Relaxed structures from a DFT study of a Si dangling bond (backed by two Si and one O) near the interface of La-doped HfO2/SiO2 on Si(001)

They can include metastable forms and reference structures, such as a clean host or a free molecule. Learned potentials proposed many of the starting structures, and made any amorphous part.

A periodic cell (H3Hf29La4O128Si122, charge +1), relaxed in r2SCAN:
286
Lattice="10.8885 0 0 0 10.8885 0 -0.2157 0.2866 38.3443" pbc="T T T"
O 5.31 5.514 0.009
Si 7.333 1.498 0.131
Si 3.494 9.518 0.255
Si 9.247 3.96 0.432
Si 1.626 7.018 0.449
Si 4.247 4.317 0.536
Si 9.929 10.044 0.481
Si 0.665 0.974 0.585
Si 6.279 6.539 0.8
Si 5.512 2.606 1.489
Si 5.285 8.476 1.55
Si 10.874 8.226 1.644
Si 2.474 0.06 1.77
Si 8.251 0.114 1.792
Si 10.747 2.792 1.811
Si 8.079 5.477 1.79
Si 2.743 5.525 1.857
Si 4.025 1.415 2.946
Si 9.473 6.913 3.028
Si 6.758 9.639 3.001
Si 6.7 4.016 3.062
Si 1.3 4.146 3.093
Si 4.094 6.951 3.105
Si 9.451 1.487 3.249
Si 1.257 9.535 3.164
Si 5.359 0.076 4.374
Si 2.691 2.769 4.391
Si 5.411 5.489 4.411
Si 10.812 5.527 4.413
Si 8.088 8.243 4.388
Si 10.823 0.056 4.503
Si 8.063 2.807 4.542
Si 2.679 8.243 4.493
Si 1.334 1.421 5.806
Si 6.682 1.415 5.817
Si 4.006 4.158 5.768
Si 9.463 4.19 5.817
Si 1.293 6.857 5.801
Si 6.772 6.856 5.777
Si 4.042 9.618 5.803
Si 9.429 9.589 5.798
Si 8.076 0.056 7.15
Si 10.828 2.798 7.138
Si 2.648 5.494 7.149
Si 5.392 8.223 7.133
Si 10.818 8.242 7.146
Si 2.679 0.068 7.18
Si 5.345 2.805 7.159
Si 8.116 5.531 7.186
Si 4.008 1.445 8.54
Si 9.448 1.427 8.491
Si 1.292 4.145 8.514
Si 6.733 4.15 8.516
Si 4.019 6.864 8.495
Si 9.479 6.895 8.531
Si 1.299 9.588 8.524
Si 6.736 9.587 8.514
Si -0.054 0.099 9.859
Si 5.398 0.086 9.866
Si 2.623 2.783 9.886
Si 8.067 2.755 9.871
Si -0.047 5.523 9.867
Si 5.372 5.513 9.874
Si 2.661 8.205 9.878
Si 8.101 8.246 9.874
Si 4 4.132 11.216
Si 9.466 4.126 11.156
Si 6.745 6.875 11.23
Si 4.038 9.607 11.186
Si 9.455 9.644 11.194
Si 1.277 1.446 11.283
Si 6.703 1.429 11.307
Si 1.319 6.837 11.274
Si 8.101 5.43 12.511
Si -0.071 8.281 12.515
Si 10.77 2.842 12.615
Si 2.673 5.417 12.645
Si 5.396 8.282 12.563
Si 2.707 10.955 12.567
Si 8.134 10.975 12.626
Si 5.262 2.781 12.66
Si 9.486 6.825 13.772
Si 6.698 4.149 13.924
Si 4.056 6.875 13.878
Si 1.301 9.637 13.875
Si 9.429 1.505 14.02
Si 6.771 9.611 13.974
Si 3.902 1.414 14.118
Si 1.294 4.055 14.086
Si 0.312 0.459 15.12
Si 7.943 7.913 15.121
Si 2.486 8.051 15.133
Si 0.227 5.847 15.154
Si 5.634 5.786 15.225
Si 5.618 0.297 15.309
Si 7.773 2.62 15.346
Si 1.98 2.168 15.447
O 1.354 6.958 15.573
O 6.798 6.875 15.673
O 6.699 1.446 15.772
O 8.888 8.372 16.372
H 10.79 10.842 16.446
H 5.026 5.217 16.453
O 3.187 8.582 16.503
O 10.467 5.439 16.582
O 8.221 3.417 16.697
O 5.049 10.474 16.662
O 2.025 2.356 17.108
Si 3.793 9.778 17.397
O 2.635 10.834 17.691
Si 8.906 8.318 17.978
Si 8.136 3.964 18.222
Si 10.517 5.631 18.171
Si 1.909 1.248 18.333
O 7.236 5.307 18.361
O 7.421 7.973 18.498
O 9.427 9.748 18.465
O 0.36 0.824 18.628
O 9.881 7.108 18.576
O 9.621 4.405 18.722
O 1.112 5.596 18.801
O 4.314 9.16 18.797
O 7.509 2.793 19.114
O 5.185 6.698 19.092
Si 6.807 6.629 19.202
Si 10.305 10.685 19.463
O 2.586 1.678 19.729
Si 4.272 7.847 19.771
O 5.732 0.963 19.901
O 2.8 7.218 20.042
Si 2.05 5.773 20.112
O 3.212 4.655 20.157
Si 6.561 2.271 20.31
O 0.333 9.573 20.256
O 9.371 0.584 20.481
O 5.584 3.549 20.698
O 7.287 6.676 20.741
O 2.883 9.879 20.889
O 5.11 8.46 21.038
Hf 4.757 10.594 21.091
O 0.581 3.099 21.238
Si 4.269 4.285 21.332
O 1.052 5.661 21.412
La 9.93 7.409 21.486
Si 1.415 9.778 21.494
O 9.479 4.999 21.558
O 8.461 9.184 21.64
Hf 2.113 1.954 21.674
O 7.452 2.09 21.658
Si 0.03 4.408 21.963
O 4.929 5.556 22.084
O 1.078 0.302 22.243
Hf 8.361 0.275 22.157
O 3.93 0.949 22.337
Hf 6.788 8.289 22.326
O 3.447 3.417 22.413
O 1.083 8.54 22.43
O 6.309 10.401 22.403
La 7.336 4.582 22.514
O 7.835 6.801 23.146
O -0.021 4.138 23.546
O 9.63 0.546 23.587
O 2.648 6.806 23.682
O 10.22 7.414 23.76
O 5.293 8.128 23.831
O 1.952 1.99 23.934
Hf 4.491 6.365 23.919
O 5.788 2.594 24.076
Hf 3.997 1.786 24.207
O 7.576 9.114 24.338
Hf 1.157 7.859 24.437
O 6.213 5.178 24.479
Hf 0.479 0.799 24.56
O 1.359 9.905 24.944
Hf 8.644 7.473 24.971
O 4.161 10.828 25.006
Hf 5.867 9.742 25.237
O 0.805 6.023 25.434
Hf 10.715 4.287 25.512
O 8.998 5.477 25.566
O 10.376 2.16 25.736
Hf 5.98 3.692 25.789
O 4.182 5.845 25.857
O 4.197 2.692 26.174
O 9.856 8.457 26.246
O 2.254 7.925 26.296
O 7.696 3.006 26.422
Hf 2.777 9.872 26.549
O 4.814 8.683 26.557
O 6.664 10.915 26.624
O 1.873 0.871 26.713
O 1.534 3.981 26.803
Hf 2.319 5.927 26.776
O 7.427 7.393 26.815
Hf 5.392 6.871 27.343
Hf 9.157 1.987 27.431
O 6.305 5.047 27.37
O 9.881 4.097 27.523
Hf 8.294 5.446 27.527
O 9.678 10.912 27.721
Hf 3.167 1.993 27.805
O 4.058 10.902 27.937
Hf 9.006 8.79 27.989
O 3.787 5.97 28.289
O 1.069 6.135 28.39
O 1.724 9.561 28.407
Hf 6.145 0.355 28.508
O 9.222 6.806 28.692
O -0.152 2.144 28.801
Hf 0.665 4.06 28.794
O 7.608 1.778 28.937
O 5.034 2.136 29.039
O 7.405 9.609 29.01
Hf 0.349 11.06 29.131
O 2.509 3.396 29.154
O 5.769 7.239 29.288
O 8.039 4.634 29.418
O 10.347 9.165 29.477
O 2.262 0.93 29.568
Hf 1.153 7.729 29.688
O 3.214 8.029 29.819
Hf 3.251 10.045 29.948
Hf 6.696 3.295 30.115
O 5.253 10.234 30.136
Hf 4.127 6.177 30.232
O 5.106 4.442 30.511
Hf 6.456 8.641 30.613
O -0.057 4.646 30.65
O 2.157 5.827 30.822
Hf 9.075 5.906 30.787
O 8.092 7.629 30.899
O 10.708 7.153 31.007
La 3.585 2.351 31.123
O -0.081 0.538 31.153
O 1.483 9.246 31.191
O 6.103 2.023 31.649
O 1.187 2.919 31.748
O 5.107 7.447 31.742
O 7.853 4.291 31.835
Si 1.337 4.702 31.777
O 3.352 10.885 31.852
La 9.764 8.981 31.958
Si 0.052 1.803 32.159
O 9.439 2.351 32.277
O 7.237 9.615 32.45
O 2.966 4.339 32.492
O 9.261 6.561 32.925
Si 8.485 3.405 33.042
Hf 2.278 9.694 33.031
O 0.679 5.251 33.145
Si 6.029 1.988 33.27
Si 4.626 7.452 33.303
O 3.091 7.935 33.358
O 4.821 3.058 33.627
O 0.516 1.348 33.677
Si 3.975 4.474 33.745
O 5.769 0.485 33.817
Si 10.153 5.62 33.847
O 4.8 5.883 33.758
O 7.386 2.578 33.9
O 0.291 9.735 33.869
Si 6.464 9.88 33.853
O 9.341 4.234 34.118
O 5.49 8.585 34.096
O 3.059 10.681 34.598
Si 0.04 11.097 34.75
O 3.192 4.471 35.137
O 7.385 9.891 35.213
O 9.423 0.548 35.262
O 10.511 6.197 35.318
Si 2.609 0.425 35.974
O 2.752 2.039 36.034
O 0.991 11.026 36.068
Si 8.241 10.822 36.212
Si 2.488 3.601 36.273
O 0.934 4.062 36.36
Si 0.082 5.419 36.642
O 7.251 0.983 37.023
O 3.454 10.656 37.222
O 9.024 9.96 37.361
O 9.668 5.015 37.509
O 0.947 6.481 37.487
H 0.827 1.818 37.625
O 3.197 3.993 37.661
O 7.987 3.139 38.201
O 2.421 8.467 38.234

A periodic cell (H3Hf29La4O128Si122, charge +1), relaxed in HSE06:
286
Lattice="10.8885 0 0 0 10.8885 0 -0.2157 0.2866 38.3443" pbc="T T T"
O 5.325 5.513 0.04
Si 7.337 1.498 0.154
Si 3.489 9.511 0.272
Si 9.246 3.956 0.445
Si 1.62 7.02 0.47
Si 9.924 10.038 0.516
Si 0.66 0.961 0.62
Si 4.26 4.316 0.557
Si 6.277 6.535 0.841
Si 5.521 2.603 1.508
Si 5.277 8.474 1.572
Si 10.878 8.227 1.672
Si 2.476 0.054 1.791
Si 8.249 0.114 1.815
Si 10.742 2.787 1.828
Si 8.091 5.471 1.81
Si 2.742 5.52 1.867
Si 4.028 1.413 2.958
Si 9.476 6.912 3.046
Si 6.754 9.639 3.016
Si 6.705 4.015 3.076
Si 1.299 4.143 3.102
Si 4.088 6.95 3.118
Si 1.259 9.535 3.185
Si 9.448 1.489 3.267
Si 5.358 0.076 4.383
Si 2.691 2.766 4.396
Si 5.411 5.488 4.415
Si 10.814 5.524 4.422
Si 8.086 8.243 4.395
Si 10.823 0.058 4.513
Si 2.679 8.239 4.506
Si 8.062 2.808 4.557
Si 1.336 1.422 5.81
Si 6.681 1.414 5.823
Si 4.005 4.157 5.768
Si 9.464 4.19 5.823
Si 1.293 6.855 5.807
Si 6.771 6.855 5.78
Si 4.042 9.617 5.808
Si 9.429 9.589 5.802
Si 8.076 0.055 7.149
Si 10.829 2.797 7.138
Si 2.65 5.492 7.147
Si 5.392 8.222 7.131
Si 10.817 8.242 7.144
Si 2.68 0.067 7.179
Si 5.343 2.805 7.157
Si 8.116 5.532 7.185
Si 4.007 1.446 8.534
Si 9.448 1.426 8.485
Si 1.292 4.145 8.508
Si 6.732 4.151 8.509
Si 4.019 6.863 8.49
Si 9.477 6.897 8.526
Si 1.298 9.588 8.517
Si 6.735 9.586 8.507
Si -0.053 0.1 9.848
Si 5.399 0.087 9.853
Si 2.621 2.784 9.877
Si 8.066 2.755 9.859
Si -0.048 5.525 9.854
Si 5.374 5.514 9.864
Si 2.66 8.205 9.866
Si 8.1 8.247 9.865
Si 9.466 4.128 11.137
Si 4 4.133 11.2
Si 6.745 6.875 11.216
Si 4.037 9.61 11.167
Si 9.455 9.646 11.178
Si 1.275 1.447 11.27
Si 6.701 1.43 11.292
Si 1.318 6.837 11.258
Si 8.102 5.429 12.491
Si 5.395 8.285 12.539
Si 10.814 8.281 12.494
Si 2.708 10.956 12.546
Si 5.258 2.78 12.638
Si 10.769 2.846 12.594
Si 2.673 5.419 12.623
Si 8.136 10.978 12.604
Si 9.486 6.824 13.751
Si 4.051 6.882 13.849
Si 1.298 9.64 13.845
Si 6.694 4.149 13.896
Si 6.771 9.614 13.944
Si 9.426 1.512 13.995
Si 3.902 1.415 14.094
Si 1.298 4.056 14.058
Si 0.315 0.469 15.083
Si 0.233 5.846 15.127
Si 7.935 7.913 15.088
Si 2.482 8.058 15.104
Si 5.627 5.788 15.188
Si 5.62 0.297 15.28
Si 7.767 2.624 15.318
Si 1.983 2.172 15.417
O 1.355 6.961 15.534
O 6.788 6.877 15.627
O 6.697 1.447 15.739
O 8.869 8.366 16.346
H 5.021 5.223 16.418
H -0.093 10.853 16.409
O 3.175 8.599 16.471
O 10.487 5.43 16.556
O 5.055 10.464 16.626
O 8.209 3.43 16.663
O 2.023 2.357 17.076
Si 3.796 9.782 17.366
O 2.658 10.854 17.664
Si 8.913 8.31 17.948
Si 10.52 5.628 18.142
Si 8.127 3.974 18.187
Si 1.912 1.255 18.305
O 7.236 5.319 18.345
O 9.45 9.737 18.419
O 9.886 7.102 18.54
O 7.438 7.978 18.497
O 0.37 0.808 18.59
O 9.612 4.409 18.689
O 1.109 5.596 18.78
O 4.308 9.162 18.766
O 7.486 2.805 19.068
O 5.195 6.714 19.075
Si 6.813 6.638 19.191
Si 10.31 10.678 19.424
O 2.567 1.688 19.708
Si 4.275 7.857 19.749
O 5.697 1.004 19.888
O 2.806 7.219 20.009
O 3.205 4.661 20.135
Si 2.049 5.782 20.085
O 0.323 9.576 20.243
Si 6.548 2.299 20.277
O 9.356 0.577 20.419
O 5.592 3.591 20.673
O 7.284 6.674 20.732
O 2.874 9.884 20.864
O 5.108 8.479 21.014
Hf 4.746 10.608 21.066
O 0.583 3.114 21.253
Si 4.264 4.302 21.308
O 1.054 5.679 21.386
La 9.935 7.426 21.501
Si 1.41 9.786 21.474
O 7.452 2.12 21.611
O 9.492 5.023 21.582
Hf 2.117 1.964 21.662
O 8.472 9.187 21.651
Si 0.046 4.43 21.97
Hf 8.356 0.296 22.101
O 4.903 5.578 22.062
O 1.071 0.309 22.218
O 3.912 0.926 22.345
Hf 6.782 8.314 22.328
O 6.325 10.415 22.335
O 3.467 3.408 22.378
La 7.322 4.633 22.447
O 1.081 8.556 22.419
O 7.815 6.812 23.15
O 9.61 0.578 23.54
O 0.023 4.173 23.552
O 2.641 6.821 23.693
O 10.209 7.459 23.762
O 5.284 8.136 23.822
O 1.95 1.984 23.915
Hf 4.481 6.372 23.914
O 5.793 2.486 24.108
Hf 3.986 1.744 24.224
O 7.549 9.114 24.342
O 6.161 5.108 24.422
Hf 1.153 7.884 24.435
Hf 0.45 0.81 24.511
Hf 8.637 7.484 24.977
O 1.334 9.936 24.952
O 4.154 10.798 25.033
Hf 5.862 9.722 25.282
O 0.788 6.06 25.443
Hf 10.719 4.309 25.515
O 8.997 5.489 25.569
O 10.387 2.161 25.729
Hf 6.004 3.643 25.763
O 4.174 5.9 25.858
O 4.208 2.684 26.184
O 2.229 7.957 26.292
O 9.821 8.477 26.26
O 7.723 3.004 26.429
O 4.809 8.668 26.584
Hf 2.769 9.89 26.57
O 6.662 10.895 26.659
O 1.909 0.876 26.755
O 1.523 4.03 26.798
Hf 2.311 5.964 26.775
O 7.417 7.381 26.814
O 6.301 5.034 27.329
Hf 9.179 1.988 27.441
Hf 5.391 6.856 27.354
O 9.887 4.099 27.528
Hf 8.285 5.433 27.524
Hf 3.212 1.974 27.839
O 9.686 10.916 27.756
Hf 9.011 8.785 28.018
O 4.075 10.881 27.971
O 3.781 5.979 28.295
O 1.078 6.151 28.402
O 1.738 9.561 28.444
Hf 6.162 0.336 28.544
O 9.209 6.795 28.696
O -0.131 2.147 28.799
Hf 0.685 4.067 28.786
O 7.613 1.778 28.948
O 7.412 9.591 29.04
O 5.044 2.112 29.073
O 2.519 3.382 29.151
Hf 0.359 11.065 29.157
O 5.773 7.218 29.309
O 8.022 4.635 29.418
O 10.361 9.162 29.495
O 2.279 0.925 29.596
Hf 1.164 7.732 29.715
O 3.218 8.021 29.865
Hf 3.262 10.041 29.974
Hf 6.697 3.287 30.133
Hf 4.13 6.166 30.24
O 5.266 10.208 30.164
O 5.101 4.424 30.517
Hf 6.461 8.614 30.641
O -0.047 4.634 30.65
O 2.166 5.796 30.834
Hf 9.083 5.897 30.781
O 8.107 7.622 30.916
O 10.71 7.14 31.01
La 3.58 2.353 31.143
O -0.083 0.542 31.17
O 1.482 9.241 31.223
O 6.091 2.024 31.67
O 1.187 2.91 31.77
O 7.863 4.281 31.835
Si 1.332 4.687 31.786
O 5.115 7.419 31.769
O 3.351 10.886 31.87
La 9.777 8.953 31.978
Si 0.049 1.799 32.181
O 9.441 2.351 32.3
O 2.964 4.32 32.517
O 7.261 9.593 32.482
O 9.275 6.566 32.935
Si 8.482 3.406 33.052
O 0.671 5.237 33.15
Hf 2.287 9.697 33.055
Si 6.028 1.982 33.288
Si 4.635 7.44 33.328
O 3.111 7.945 33.384
O 0.502 1.337 33.696
O 4.819 3.045 33.652
O 5.792 0.473 33.828
Si 3.972 4.459 33.766
O 4.79 5.871 33.786
O 7.382 2.584 33.907
Si 10.153 5.616 33.856
O 0.293 9.728 33.885
Si 6.482 9.866 33.877
O 9.326 4.243 34.126
O 5.508 8.569 34.113
O 3.053 10.695 34.62
Si 0.037 11.083 34.769
O 3.19 4.454 35.156
O 9.422 0.521 35.29
O 10.518 6.183 35.328
O 7.379 9.881 35.251
Si 2.6 0.423 35.999
O 2.739 2.034 36.079
O 0.986 11.02 36.086
Si 8.24 10.81 36.245
Si 2.494 3.599 36.304
O 0.947 4.072 36.408
Si 0.08 5.422 36.663
O 7.256 0.977 37.054
O 3.445 10.646 37.242
O 9.019 9.954 37.399
O 9.665 5.009 37.523
O 0.917 6.5 37.51
H 0.809 1.794 37.653
O 3.225 3.993 37.676
O 7.979 3.143 38.222
O 2.424 8.459 38.26

A periodic cell (H3Hf29La4O128Si122, net moment 1 μB), relaxed in HSE06:
286
Lattice="10.8885 0 0 0 10.8885 0 -0.2157 0.2866 38.3443" pbc="T T T"
Si 7.346 1.5 0.163
Si 3.547 9.477 0.302
Si 6.426 6.613 0.377
Si 9.246 3.967 0.472
Si 4.299 4.351 0.532
Si 1.634 7.018 0.473
Si 9.937 10.035 0.527
Si 0.675 0.951 0.635
Si 5.532 2.625 1.509
Si 5.304 8.339 1.54
Si 8.018 5.504 1.722
Si 10.876 8.213 1.674
Si 2.496 0.035 1.789
Si 8.243 0.095 1.814
Si 10.746 2.779 1.832
Si 2.769 5.526 1.864
Si 4.033 1.418 2.944
Si 6.724 4.052 3.049
Si 9.441 6.88 3.001
Si 6.723 9.601 2.97
Si 1.31 4.144 3.086
Si 4.075 6.985 3.115
Si 1.252 9.535 3.183
Si 9.436 1.486 3.261
Si 5.357 0.06 4.354
Si 2.694 2.767 4.385
Si 5.399 5.504 4.386
Si 10.801 5.521 4.392
Si 8.079 8.235 4.362
Si 10.811 0.058 4.505
Si 8.043 2.815 4.537
Si 2.657 8.23 4.506
Si 4.011 4.162 5.75
Si 1.333 1.421 5.796
Si 6.676 1.404 5.801
Si 9.461 4.183 5.802
Si 1.269 6.851 5.798
Si 6.765 6.853 5.758
Si 4.032 9.615 5.79
Si 9.417 9.576 5.782
Si 5.34 2.8 7.138
Si 10.825 2.796 7.123
Si 2.642 5.489 7.128
Si 5.388 8.221 7.112
Si 10.801 8.236 7.135
Si 8.07 10.936 7.131
Si 2.678 0.066 7.165
Si 8.113 5.53 7.164
Si 4.002 1.447 8.521
Si 9.443 1.421 8.468
Si 1.288 4.143 8.494
Si 6.73 4.146 8.49
Si 4.014 6.861 8.471
Si 9.465 6.893 8.517
Si 1.292 9.585 8.501
Si 6.729 9.583 8.493
Si 5.394 0.086 9.839
Si 10.83 0.096 9.834
Si 8.063 2.752 9.844
Si -0.053 5.524 9.841
Si 5.37 5.511 9.846
Si 2.616 2.782 9.866
Si 2.656 8.202 9.851
Si 8.09 8.243 9.856
Si 9.462 4.125 11.125
Si 3.997 4.132 11.187
Si 1.314 6.835 11.246
Si 6.739 6.871 11.207
Si 4.033 9.607 11.154
Si 9.451 9.642 11.167
Si 1.27 1.443 11.259
Si 6.698 1.428 11.278
Si 8.1 5.427 12.481
Si 5.389 8.282 12.529
Si 10.811 8.279 12.485
Si 2.704 10.952 12.535
Si 5.257 2.779 12.627
Si 10.766 2.843 12.584
Si 2.671 5.418 12.611
Si 8.132 10.976 12.593
Si 9.484 6.822 13.745
Si 4.048 6.88 13.843
Si 1.296 9.637 13.839
Si 6.692 4.147 13.888
Si 6.768 9.611 13.935
Si 9.422 1.51 13.986
Si 1.296 4.054 14.048
Si 3.901 1.412 14.083
Si 0.313 0.469 15.074
Si 0.233 5.844 15.117
Si 7.932 7.91 15.08
Si 2.479 8.054 15.098
Si 5.626 5.786 15.178
Si 5.618 0.295 15.271
Si 7.763 2.619 15.31
Si 1.983 2.169 15.407
O 1.352 6.959 15.54
O 6.787 6.875 15.63
O 6.694 1.445 15.741
O 8.861 8.364 16.348
H 5.022 5.221 16.411
H -0.092 10.86 16.405
O 3.172 8.592 16.474
O 10.49 5.426 16.554
O 5.052 10.464 16.625
O 8.206 3.423 16.664
O 2.026 2.348 17.074
Si 3.798 9.775 17.361
O 2.659 10.842 17.681
Si 8.913 8.306 17.945
Si 10.522 5.625 18.136
Si 8.132 3.969 18.182
Si 1.915 1.25 18.301
O 7.24 5.313 18.354
O 9.451 9.73 18.427
O 9.887 7.099 18.54
O 7.442 7.974 18.508
O 0.373 0.806 18.599
O 9.615 4.407 18.689
O 1.109 5.595 18.785
O 4.316 9.157 18.765
O 7.497 2.803 19.077
O 5.2 6.707 19.084
Si 6.818 6.632 19.195
Si 10.314 10.672 19.425
O 2.568 1.687 19.709
Si 4.279 7.855 19.748
O 5.702 1.004 19.891
O 2.81 7.217 20.012
O 3.21 4.659 20.134
Si 2.053 5.779 20.085
O 0.327 9.569 20.247
Si 6.557 2.297 20.28
O 9.362 0.569 20.426
O 5.599 3.589 20.676
O 7.288 6.669 20.739
O 2.879 9.88 20.866
O 5.112 8.475 21.016
Hf 4.752 10.604 21.064
O 0.587 3.109 21.265
Si 4.268 4.299 21.307
O 1.062 5.674 21.391
La 9.942 7.422 21.5
Si 1.416 9.781 21.476
O 7.458 2.116 21.616
O 9.501 5.02 21.592
Hf 2.124 1.957 21.661
O 8.481 9.181 21.663
Si 0.055 4.427 21.979
Hf 8.364 0.293 22.108
O 4.905 5.575 22.065
O 1.078 0.304 22.221
O 3.918 0.92 22.348
Hf 6.786 8.311 22.332
O 6.333 10.41 22.33
O 3.471 3.403 22.375
La 7.325 4.634 22.444
O 1.087 8.55 22.421
O 7.818 6.809 23.157
O 9.619 0.577 23.547
O 0.032 4.173 23.562
O 2.646 6.816 23.697
O 10.214 7.455 23.765
O 5.29 8.13 23.828
O 1.958 1.98 23.917
Hf 4.486 6.365 23.919
O 5.795 2.477 24.11
Hf 3.992 1.732 24.232
O 7.553 9.113 24.346
O 6.164 5.099 24.421
Hf 1.158 7.88 24.439
Hf 0.461 0.809 24.522
Hf 8.643 7.484 24.982
O 1.339 9.929 24.955
O 4.167 10.787 25.036
Hf 5.869 9.71 25.297
Hf 10.723 4.307 25.526
O 0.791 6.059 25.452
O 9.001 5.489 25.58
O 10.397 2.159 25.737
Hf 6.014 3.634 25.765
O 4.177 5.895 25.862
O 4.219 2.679 26.189
O 2.232 7.952 26.297
O 9.823 8.481 26.264
O 7.729 2.978 26.418
O 4.809 8.657 26.593
Hf 2.773 9.885 26.579
O 1.929 0.88 26.734
O 6.667 10.882 26.673
O 1.523 4.031 26.803
Hf 2.316 5.961 26.785
O 7.42 7.385 26.819
O 6.316 5.029 27.326
Hf 9.183 1.983 27.448
Hf 5.396 6.847 27.363
O 9.888 4.096 27.538
Hf 8.298 5.442 27.54
Hf 3.221 1.968 27.846
O 9.691 10.913 27.766
Hf 9.013 8.788 28.026
O 4.08 10.876 27.974
O 3.79 5.964 28.299
O 1.088 6.147 28.414
O 1.735 9.564 28.444
Hf 6.163 0.332 28.557
O 9.226 6.803 28.697
O -0.126 2.143 28.806
Hf 0.691 4.063 28.8
O 7.617 1.78 28.952
O 5.046 2.108 29.077
O 7.418 9.593 29.052
O 2.524 3.376 29.151
Hf 0.359 11.062 29.18
O 5.779 7.214 29.312
O 8.024 4.645 29.43
O 10.361 9.159 29.506
O 2.281 0.921 29.596
Hf 1.158 7.737 29.722
O 3.215 8.012 29.854
Hf 3.257 10.035 29.99
Hf 6.702 3.288 30.145
Hf 4.132 6.165 30.248
O 5.265 10.198 30.169
O 5.102 4.42 30.526
O -0.044 4.632 30.655
Hf 6.469 8.61 30.654
Hf 9.092 5.89 30.807
O 2.18 5.769 30.85
O 8.115 7.614 30.915
O -0.168 7.139 31.027
O -0.09 0.535 31.179
La 3.582 2.354 31.161
O 1.498 9.25 31.216
O 6.1 2.011 31.665
O 1.185 2.9 31.763
O 7.865 4.268 31.841
Si 1.337 4.674 31.808
O 5.117 7.418 31.766
O 3.351 10.896 31.876
La 9.777 8.945 32.007
Si 0.053 1.789 32.195
O 9.448 2.347 32.312
O 7.268 9.58 32.483
O 2.947 4.297 32.559
O 9.272 6.552 32.94
Si 8.482 3.395 33.065
Hf 2.297 9.703 33.078
O 0.658 5.226 33.157
Si 6.031 1.964 33.286
Si 4.638 7.432 33.331
O 3.115 7.943 33.375
O 4.821 3.03 33.631
O 0.52 1.323 33.698
O 5.79 0.455 33.813
Si 3.977 4.444 33.795
O 4.79 5.86 33.768
O 7.381 2.566 33.908
Si 10.147 5.609 33.88
O 0.303 9.723 33.883
Si 6.493 9.855 33.887
O 9.315 4.238 34.138
O 5.517 8.558 34.108
O 3.058 10.675 34.638
Si 0.046 11.077 34.784
O 3.257 4.436 35.21
O 7.397 9.883 35.244
O 9.426 0.517 35.274
O 10.514 6.182 35.339
Si 2.614 0.406 36.031
O 2.743 2.02 36.062
O 0.996 11.002 36.091
Si 2.506 3.582 36.337
Si 8.25 10.813 36.258
O 0.963 4.075 36.36
Si 0.094 5.414 36.676
O 7.261 0.977 37.047
O 3.463 10.635 37.258
O 9.048 9.964 37.391
O 9.693 4.979 37.528
O 0.941 6.494 37.503
H 0.81 1.786 37.662
O 3.177 3.942 37.739
O 8.015 3.121 38.222
O 5.1 5.766 38.238
O 2.414 8.47 38.253
